Computed properties of Ba6ZrSe5S3 (Fmm2)

Ba6ZrSe5S3 was modelled from Ba6ZrS8 (Fm-3m; itself a constructed crystal) by replacing 62.5% of the S by Se in an ordered pattern.

How was it computed?
Structure relaxed by r2SCAN in our DFT code. Also run on that structure: the hybrid HSE06 (our DFT code). Relaxed separately: PBEsol (our DFT code).

Computing times, on virtual CPUs of a shared AMD EPYC server
Method | k-points | One run
r2SCAN (our DFT code) | 4×4×4 | 1.9 min on 2 CPUs
PBEsol (our DFT code) | 4×4×4 | 97 s on 1 CPU
revTPSS (VASP) | 4×4×4 | not given
CAM-B3LYP (VASP) | 2×2×2 | not given
HSE06 (our DFT code) | 2×2×2 | 48 s on 2 CPUs
One run is the wall time to compute the 15-atom cell from scratch, at fixed geometry with those k-points, plus any analysis of its bands, orbitals and charges, which differs between methods.

The formation energy's elemental references include the S8 molecule.

What does the calculation predict?
Property | r2SCAN | HSE06 | PBEsol
Band gap (eV) | 2.37 | 2.87 | 1.88
Formation energy (eV/atom) | −2.244 | n/a | −1.953
Volume per atom (Å³) | 35.66 | n/a | 34.16
Mean static permittivity | 13.6 | n/a | 14.7

In r2SCAN the gap is direct; the valence edge is mainly Se p and S p; the conduction edge is mainly Ba d and Zr d. CAM-B3LYP typically makes a semiconductor's gap 2.5 eV too wide. The hybrid CAM-B3LYP in the program VASP disagrees on the band gap, giving 5.62 eV.

What is known of its stability?
At 0 K, r2SCAN finds no imaginary vibration at the zone centre. Its r2SCAN energy of mixing from Ba6ZrS8 and Ba6ZrSe8 in the Fm-3m structure is +9 meV/atom.

Where are the atoms?
{"space_group": "Fmm2 (No. 42)", "abc_angstrom": [12.813, 12.948, 12.897], "angles": [90, 90, 90], "sites": [["Se", "8b", 0.25, 0.25, 0.2508], ["S", "8c", 0, 0.2033, 0.0006], ["Se", "8d", 0.2171, 0, 0.0004], ["Se", "4a", 0, 0, 0.7851], ["S", "4a", 0, 0, 0.2056], ["Zr", "4a", 0, 0, 0.0045], ["Ba", "8d", 0.2474, 0, 0.2503], ["Ba", "8c", 0, 0.248, 0.2497], ["Ba", "8b", 0.25, 0.25, 0.0007]]}